Relaxed structures from a DFT study of Ti(CH3CH(CH3)OH)(CH3CH(CH3)O)2N adsorbed on N/Ti-terminated TiN(100)

They can include metastable forms and reference structures, such as a clean host or a free molecule. Learned potentials proposed many of the starting structures, and made any amorphous part.

A slab (C9H22N61O3Ti61), relaxed in rev-vdW-DF2 with the first 60 atoms held:
156
Lattice="12.3329 0 0 -5.8037 10.882 0 0 0 25" pbc="T T F"
N 0.01 0 6
Ti 7.627 0.363 6
N 2.912 0.726 6
Ti 10.529 1.088 6
N 5.814 1.451 6
Ti 1.098 1.814 6
N 8.716 2.176 6
Ti 4 2.539 6
N -0.715 2.902 6
Ti 6.902 3.265 6
N 2.186 3.627 6
Ti 9.804 3.99 6
N 5.088 4.353 6
Ti 0.373 4.715 6
N 7.99 5.078 6
Ti 3.275 5.441 6
N -1.441 5.804 6
Ti 6.177 6.167 6
N 1.461 6.529 6
Ti -3.255 6.892 6
N 4.363 7.255 6
Ti -0.353 7.617 6
N 7.265 7.98 6
Ti 2.549 8.343 6
N -2.166 8.706 6
Ti 5.451 9.068 6
N 0.736 9.431 6
Ti -3.98 9.794 6
N 3.637 10.156 6
Ti -1.078 10.519 6
Ti 0.01 0 8.115
N 7.627 0.363 8.115
Ti 2.912 0.726 8.115
N 10.529 1.088 8.115
Ti 5.814 1.451 8.115
N 1.098 1.814 8.115
Ti 8.716 2.176 8.115
N 4 2.539 8.115
Ti -0.715 2.902 8.115
N 6.902 3.265 8.115
Ti 2.186 3.627 8.115
N 9.804 3.99 8.115
Ti 5.088 4.353 8.115
N 0.373 4.715 8.115
Ti 7.99 5.078 8.115
N 3.275 5.441 8.115
Ti -1.441 5.804 8.115
N 6.177 6.167 8.115
Ti 1.461 6.529 8.115
N -3.255 6.892 8.115
Ti 4.363 7.255 8.115
N -0.353 7.617 8.115
Ti 7.265 7.98 8.115
N 2.549 8.343 8.115
Ti -2.166 8.706 8.115
N 5.451 9.068 8.115
Ti 0.736 9.431 8.115
N -3.98 9.794 8.115
Ti 3.637 10.156 8.115
N -1.078 10.519 8.115
N 0.009 0 10.24
Ti 7.616 0.39 10.232
N 2.918 0.731 10.244
Ti 10.517 1.094 10.232
Ti 1.1 1.806 10.212
N 8.709 2.18 10.25
Ti 4.037 2.553 10.23
N -0.718 2.905 10.239
N 2.186 3.625 10.243
Ti 9.774 3.988 10.231
Ti 0.369 4.723 10.213
Ti 3.291 5.431 10.206
N -1.446 5.802 10.241
Ti 6.182 6.128 10.23
N 1.461 6.53 10.242
Ti -3.27 6.866 10.237
N 4.365 7.256 10.244
Ti -0.361 7.622 10.213
N 7.263 7.972 10.245
Ti 2.541 8.344 10.215
N -2.168 8.707 10.243
Ti 5.457 9.07 10.213
N 0.734 9.436 10.24
Ti -3.977 9.791 10.209
N 3.634 10.157 10.238
Ti -1.063 10.546 10.237
N 5.818 1.457 10.265
N 5.091 4.351 10.281
N 7.985 5.07 10.265
Ti 6.891 3.267 10.358
Ti 0.005 0.003 12.231
Ti 2.887 0.721 12.232
Ti -0.692 2.913 12.221
Ti 2.159 3.618 12.229
Ti -1.421 5.808 12.23
Ti 1.453 6.534 12.229
Ti 4.358 7.284 12.229
Ti 7.258 8.002 12.232
Ti -2.169 8.706 12.227
Ti 0.742 9.413 12.231
Ti 3.638 10.134 12.225
Ti 8.798 2.121 12.303
N 3.955 2.524 12.329
N 6.171 6.212 12.334
N 7.644 0.341 12.365
N 10.552 1.074 12.389
Ti 5.794 1.376 12.394
N 1.098 1.813 12.391
N 9.835 3.987 12.359
N 0.371 4.72 12.392
Ti 8.04 5.126 12.383
N 3.232 5.467 12.354
N -3.248 6.911 12.385
N -0.357 7.62 12.391
N 2.545 8.343 12.393
N 5.452 9.069 12.391
N -3.984 9.796 12.387
N -1.096 10.5 12.379
N 6.895 3.261 12.459
Ti 4.971 4.427 12.559
Ti 6.68 3.345 14.39
N 5.205 4.291 14.408
O 5.935 1.49 14.54
O 8.904 2.379 14.648
O 8.068 4.859 14.551
H 9.207 3.327 14.683
H -2.366 6.715 14.807
H -0.713 9.858 14.776
H 2.771 10.709 14.849
H 3.925 1.208 14.925
H 10.647 1.297 14.908
H 7.465 6.788 14.976
C 4.906 1.04 15.425
C 9.745 1.531 15.501
C 8.036 5.966 15.46
C -2.876 6.441 15.742
C -0.728 10.433 15.713
C 8.973 0.26 15.781
H -2.298 5.646 16.242
H -1.562 10.062 16.33
H 0.212 10.25 16.256
H 3.823 10.404 16.268
H 8.113 0.464 16.437
H -2.881 7.326 16.398
H 4.747 2.922 16.493
H -1.654 3.216 16.512
H 6.275 5.272 16.516
C 4.92 1.859 16.714
C 7.307 5.577 16.744
C 10.127 2.295 16.756
H 5.891 1.741 17.226
H 7.835 4.748 17.245
H 9.232 2.562 17.34
H 4.134 1.514 17.404
H 10.777 1.672 17.387
H 7.273 6.425 17.445

A slab (C9H22N61O3Ti61), relaxed in rev-vdW-DF2 with the first 60 atoms held:
156
Lattice="12.3329 0 0 -5.8037 10.882 0 0 0 25" pbc="T T F"
N 0.01 0 6
Ti 7.627 0.363 6
N 2.912 0.726 6
Ti 10.529 1.088 6
N 5.814 1.451 6
Ti 1.098 1.814 6
N 8.716 2.176 6
Ti 4 2.539 6
N -0.715 2.902 6
Ti 6.902 3.265 6
N 2.186 3.627 6
Ti 9.804 3.99 6
N 5.088 4.353 6
Ti 0.373 4.715 6
N 7.99 5.078 6
Ti 3.275 5.441 6
N -1.441 5.804 6
Ti 6.177 6.167 6
N 1.461 6.529 6
Ti -3.255 6.892 6
N 4.363 7.255 6
Ti -0.353 7.617 6
N 7.265 7.98 6
Ti 2.549 8.343 6
N -2.166 8.706 6
Ti 5.451 9.068 6
N 0.736 9.431 6
Ti -3.98 9.794 6
N 3.637 10.156 6
Ti -1.078 10.519 6
Ti 0.01 0 8.115
N 7.627 0.363 8.115
Ti 2.912 0.726 8.115
N 10.529 1.088 8.115
Ti 5.814 1.451 8.115
N 1.098 1.814 8.115
Ti 8.716 2.176 8.115
N 4 2.539 8.115
Ti -0.715 2.902 8.115
N 6.902 3.265 8.115
Ti 2.186 3.627 8.115
N 9.804 3.99 8.115
Ti 5.088 4.353 8.115
N 0.373 4.715 8.115
Ti 7.99 5.078 8.115
N 3.275 5.441 8.115
Ti -1.441 5.804 8.115
N 6.177 6.167 8.115
Ti 1.461 6.529 8.115
N -3.255 6.892 8.115
Ti 4.363 7.255 8.115
N -0.353 7.617 8.115
Ti 7.265 7.98 8.115
N 2.549 8.343 8.115
Ti -2.166 8.706 8.115
N 5.451 9.068 8.115
Ti 0.736 9.431 8.115
N -3.98 9.794 8.115
Ti 3.637 10.156 8.115
N -1.078 10.519 8.115
Ti 7.632 0.353 10.218
N 2.906 0.728 10.247
Ti 10.565 1.099 10.229
N 5.813 1.453 10.24
N 8.716 2.175 10.244
Ti 3.977 2.549 10.222
Ti 6.896 3.27 10.214
Ti 9.825 3.979 10.211
N 5.084 4.355 10.239
Ti 0.379 4.678 10.229
N 7.992 5.077 10.242
Ti 3.257 5.413 10.236
N -1.438 5.804 10.245
Ti 6.17 6.171 10.217
N 1.46 6.521 10.244
Ti -3.262 6.893 10.215
N 4.361 7.256 10.244
Ti -0.345 7.619 10.216
N 7.261 7.982 10.239
Ti 2.553 8.345 10.216
N -2.169 8.705 10.24
Ti 5.467 9.098 10.238
N 0.738 9.429 10.242
Ti -3.999 9.807 10.219
N 3.645 10.163 10.242
Ti -1.077 10.519 10.223
N 0.016 0.007 10.267
N -0.715 2.901 10.283
N 2.181 3.62 10.264
Ti 1.08 1.824 10.361
Ti 2.988 0.678 12.237
Ti 5.831 1.458 12.226
Ti 8.687 2.17 12.227
Ti 5.103 4.351 12.23
Ti 7.984 5.082 12.229
Ti -1.445 5.83 12.231
Ti 1.457 6.55 12.232
Ti 4.364 7.254 12.226
Ti 7.274 7.967 12.232
Ti -2.164 8.687 12.226
Ti 0.733 9.434 12.236
Ti 3.62 10.155 12.239
N 10.491 1.077 12.321
N 0.365 4.757 12.329
N 7.627 0.363 12.392
N 4.025 2.527 12.368
N 6.899 3.267 12.391
Ti 2.228 3.659 12.397
N 9.762 4.014 12.362
N 3.285 5.458 12.371
N 6.173 6.167 12.392
N -3.257 6.893 12.393
N -0.351 7.617 12.391
N 2.548 8.343 12.392
N 5.443 9.049 12.374
N -3.955 9.775 12.355
N -1.066 10.511 12.396
Ti 6.522 10.824 12.41
N 1.107 1.811 12.491
Ti -0.829 2.963 12.546
N -0.634 2.823 14.433
O 0.181 0.048 14.49
Ti 0.875 1.965 14.461
O 2.182 3.551 14.522
H 4.096 9.755 14.616
H 1.86 5.582 14.66
H 3.644 1.273 14.83
H 4.304 5.149 14.814
H 6.103 8.27 14.811
H 10.034 0.614 15.098
H -2.922 10.562 15.22
C 2.224 4.742 15.298
C 4.473 10.462 15.38
C 3.522 0.492 15.603
C 5.985 10.31 15.551
C 3.663 5.049 15.703
C 6.412 8.851 15.696
H 4.52 0.075 15.802
H 7.505 8.772 15.802
H 0.307 4.318 16.226
H 4.063 4.237 16.331
H 3.721 5.992 16.27
H 3.951 10.214 16.318
O 1.565 1.521 16.535
C 1.297 4.702 16.514
H 6.263 10.84 16.482
H 5.942 8.391 16.581
C 2.929 1.091 16.863
H 1.176 5.715 16.926
H 3.5 1.994 17.144
H 1.303 2.24 17.138
H 1.731 4.089 17.327
H -3.5 10.1 17.745
C 2.872 0.117 18.028
H -1.916 10.694 18.317
H 2.39 0.573 18.905

A slab (C9H22N61O3Ti61), relaxed in rev-vdW-DF2 with the first 60 atoms held:
156
Lattice="12.3329 0 0 -5.8037 10.882 0 0 0 25" pbc="T T F"
N 0.01 0 6
Ti 7.627 0.363 6
N 2.912 0.726 6
Ti 10.529 1.088 6
N 5.814 1.451 6
Ti 1.098 1.814 6
N 8.716 2.176 6
Ti 4 2.539 6
N -0.715 2.902 6
Ti 6.902 3.265 6
N 2.186 3.627 6
Ti 9.804 3.99 6
N 5.088 4.353 6
Ti 0.373 4.715 6
N 7.99 5.078 6
Ti 3.275 5.441 6
N -1.441 5.804 6
Ti 6.177 6.167 6
N 1.461 6.529 6
Ti -3.255 6.892 6
N 4.363 7.255 6
Ti -0.353 7.617 6
N 7.265 7.98 6
Ti 2.549 8.343 6
N -2.166 8.706 6
Ti 5.451 9.068 6
N 0.736 9.431 6
Ti -3.98 9.794 6
N 3.637 10.156 6
Ti -1.078 10.519 6
Ti 0.01 0 8.115
N 7.627 0.363 8.115
Ti 2.912 0.726 8.115
N 10.529 1.088 8.115
Ti 5.814 1.451 8.115
N 1.098 1.814 8.115
Ti 8.716 2.176 8.115
N 4 2.539 8.115
Ti -0.715 2.902 8.115
N 6.902 3.265 8.115
Ti 2.186 3.627 8.115
N 9.804 3.99 8.115
Ti 5.088 4.353 8.115
N 0.373 4.715 8.115
Ti 7.99 5.078 8.115
N 3.275 5.441 8.115
Ti -1.441 5.804 8.115
N 6.177 6.167 8.115
Ti 1.461 6.529 8.115
N -3.255 6.892 8.115
Ti 4.363 7.255 8.115
N -0.353 7.617 8.115
Ti 7.265 7.98 8.115
N 2.549 8.343 8.115
Ti -2.166 8.706 8.115
N 5.451 9.068 8.115
Ti 0.736 9.431 8.115
N -3.98 9.794 8.115
Ti 3.637 10.156 8.115
N -1.078 10.519 8.115
Ti 7.623 0.368 10.215
Ti 10.548 1.077 10.235
N 5.81 1.447 10.236
Ti 1.1 1.784 10.232
N 8.718 2.173 10.241
Ti 3.99 2.518 10.237
N -0.712 2.9 10.241
Ti 6.899 3.264 10.212
N 2.185 3.623 10.236
Ti 9.801 3.986 10.214
N 5.09 4.354 10.241
Ti 0.377 4.715 10.213
N 7.993 5.081 10.243
Ti 3.278 5.441 10.209
N -1.447 5.805 10.246
Ti 6.188 6.186 10.207
N 1.457 6.53 10.24
Ti -3.269 6.928 10.231
N 4.364 7.259 10.243
Ti -0.373 7.63 10.235
Ti 2.547 8.339 10.213
Ti 5.49 9.072 10.231
N 0.733 9.433 10.24
N 3.641 10.153 10.247
Ti -1.105 10.509 10.233
N 2.906 0.715 10.25
N 7.268 7.986 10.281
N -2.169 8.707 10.265
N -5.79 10.878 10.266
Ti -3.98 9.787 10.355
Ti 5.84 1.451 12.229
Ti 8.72 2.171 12.231
Ti -0.716 2.921 12.229
Ti 2.175 3.656 12.222
Ti 5.083 4.343 12.222
Ti 8.002 5.047 12.231
Ti -1.437 5.781 12.231
Ti 1.454 6.531 12.23
Ti 4.329 7.251 12.23
Ti 0.753 9.44 12.229
Ti 3.616 10.149 12.231
Ti 2.969 0.815 12.309
N -3.238 6.847 12.331
N 5.405 9.064 12.337
Ti 12.289 0.053 12.38
N 7.629 0.364 12.394
N 10.514 1.095 12.39
N 1.102 1.845 12.355
N 4.014 2.567 12.379
N 6.904 3.26 12.389
N 9.805 3.986 12.393
N 0.374 4.718 12.394
N 3.27 5.441 12.389
N 6.151 6.124 12.351
N -0.334 7.603 12.384
N 2.546 8.342 12.392
Ti -2.085 8.684 12.388
N -1.056 10.538 12.362
N -3.978 9.783 12.454
Ti 7.19 7.862 12.557
N 7.322 8.095 14.409
Ti -4.055 9.563 14.382
O -2.197 8.846 14.547
O 0.256 0.093 14.562
O 2.703 0.909 14.631
H 1.729 1.127 14.712
H 5.317 1.94 14.742
H 10.687 1.947 14.82
H 0.337 8.092 14.813
H -1.853 6.846 14.938
H 3.41 3.519 14.982
H 4.894 10.335 15.089
H 5.099 0.208 15.187
C -1.727 7.832 15.439
C 11.52 0.067 15.516
C 4.93 1.245 15.507
C 3.452 1.494 15.743
C -0.25 8.056 15.743
C 11.02 1.486 15.761
C 3.1 2.966 15.883
H 2.017 3.108 16.031
H -0.509 2.104 16.195
H -0.111 9.004 16.287
H 5.494 1.432 16.433
H 0.147 7.24 16.366
H 10.171 1.487 16.462
H -3.616 7.616 16.482
H 6.515 9.255 16.608
H 3.134 0.946 16.651
H 3.62 3.401 16.749
C -2.562 7.822 16.716
C 6.188 10.287 16.807
H -2.481 8.799 17.226
H -5.311 10.862 17.246
H -2.2 7.05 17.413
H 5.377 10.253 17.551

A slab (C9H22N61O3Ti61), relaxed in rev-vdW-DF2 with the first 60 atoms held:
156
Lattice="12.3329 0 0 -5.8037 10.882 0 0 0 25" pbc="T T F"
N 0.01 0 6
Ti 7.627 0.363 6
N 2.912 0.726 6
Ti 10.529 1.088 6
N 5.814 1.451 6
Ti 1.098 1.814 6
N 8.716 2.176 6
Ti 4 2.539 6
N -0.715 2.902 6
Ti 6.902 3.265 6
N 2.186 3.627 6
Ti 9.804 3.99 6
N 5.088 4.353 6
Ti 0.373 4.715 6
N 7.99 5.078 6
Ti 3.275 5.441 6
N -1.441 5.804 6
Ti 6.177 6.167 6
N 1.461 6.529 6
Ti -3.255 6.892 6
N 4.363 7.255 6
Ti -0.353 7.617 6
N 7.265 7.98 6
Ti 2.549 8.343 6
N -2.166 8.706 6
Ti 5.451 9.068 6
N 0.736 9.431 6
Ti -3.98 9.794 6
N 3.637 10.156 6
Ti -1.078 10.519 6
Ti 0.01 0 8.115
N 7.627 0.363 8.115
Ti 2.912 0.726 8.115
N 10.529 1.088 8.115
Ti 5.814 1.451 8.115
N 1.098 1.814 8.115
Ti 8.716 2.176 8.115
N 4 2.539 8.115
Ti -0.715 2.902 8.115
N 6.902 3.265 8.115
Ti 2.186 3.627 8.115
N 9.804 3.99 8.115
Ti 5.088 4.353 8.115
N 0.373 4.715 8.115
Ti 7.99 5.078 8.115
N 3.275 5.441 8.115
Ti -1.441 5.804 8.115
N 6.177 6.167 8.115
Ti 1.461 6.529 8.115
N -3.255 6.892 8.115
Ti 4.363 7.255 8.115
N -0.353 7.617 8.115
Ti 7.265 7.98 8.115
N 2.549 8.343 8.115
Ti -2.166 8.706 8.115
N 5.451 9.068 8.115
Ti 0.736 9.431 8.115
N -3.98 9.794 8.115
Ti 3.637 10.156 8.115
N -1.078 10.519 8.115
Ti 7.633 0.324 10.231
N 2.912 0.725 10.241
Ti 10.512 1.062 10.241
N 5.815 1.452 10.241
Ti 1.09 1.818 10.213
N 8.714 2.167 10.241
Ti 3.991 2.541 10.214
N -0.717 2.902 10.243
Ti 6.913 3.266 10.215
N 2.184 3.633 10.24
Ti 9.807 3.985 10.213
N 5.085 4.353 10.235
Ti 0.387 4.741 10.237
N 7.991 5.079 10.238
Ti 3.261 5.469 10.229
N -1.434 5.809 10.246
Ti 6.165 6.173 10.231
Ti -3.252 6.885 10.212
Ti -0.316 7.632 10.231
N 7.263 7.983 10.241
N -2.166 8.703 10.244
Ti 5.422 9.065 10.23
Ti -3.984 9.8 10.213
Ti -1.062 10.508 10.206
N -5.799 10.88 10.242
N 1.465 6.538 10.265
N 4.357 7.259 10.251
N 0.738 9.43 10.281
N 3.635 10.149 10.266
Ti 2.541 8.353 10.361
Ti 0.03 0 12.234
Ti 2.903 0.73 12.229
Ti 5.805 1.482 12.224
Ti 8.707 2.197 12.238
Ti -0.715 2.902 12.227
Ti 2.193 3.609 12.229
Ti 5.089 4.329 12.218
Ti 7.987 5.082 12.228
Ti -1.463 5.798 12.233
Ti 7.286 7.991 12.226
Ti -2.193 8.696 12.23
N 7.616 0.405 12.319
Ti 4.45 7.2 12.305
N -0.394 7.602 12.337
N 10.544 1.112 12.381
N 1.095 1.816 12.391
N 3.995 2.539 12.392
N 6.901 3.265 12.392
N 9.801 3.993 12.389
N 0.36 4.701 12.386
N 3.29 5.415 12.354
N 6.203 6.153 12.386
Ti 1.442 6.465 12.381
N -3.253 6.89 12.391
N 5.481 9.06 12.365
N -3.981 9.797 12.393
Ti 3.694 10.214 12.396
N -1.122 10.546 12.356
N 2.546 8.352 12.456
Ti 0.617 9.507 12.568
Ti 2.376 8.496 14.384
N 0.862 9.382 14.419
O 3.685 10 14.523
H 9.147 1.963 14.643
O 1.696 6.56 14.564
O 4.266 6.978 14.63
H 3.544 6.298 14.74
H 0.986 4.004 14.827
H 5.979 4.868 14.766
H 11.423 0.995 14.905
H -0.288 6.156 14.967
H 7.698 0.957 15.064
H 6.205 7.304 15.141
C 8.698 1.278 15.388
C 0.701 6.061 15.465
C 9.596 0.059 15.592
C 5.348 6.777 15.592
C 5.655 5.296 15.727
C 11.06 0.446 15.79
C 0.974 4.589 15.758
H 5.885 10.434 15.926
H 4.772 4.744 16.088
H 8.609 1.852 16.324
H 1.948 4.474 16.264
H 0.195 4.168 16.414
H 6.469 5.14 16.451
H 0.465 7.949 16.502
H 3.438 10.431 16.515
H 11.18 1.096 16.671
C 0.67 6.895 16.742
H 4.716 8.483 16.768
C 4.974 7.426 16.915
H 1.637 6.82 17.27
H -0.112 6.532 17.426
H 4.118 6.908 17.375
H 5.82 7.374 17.617
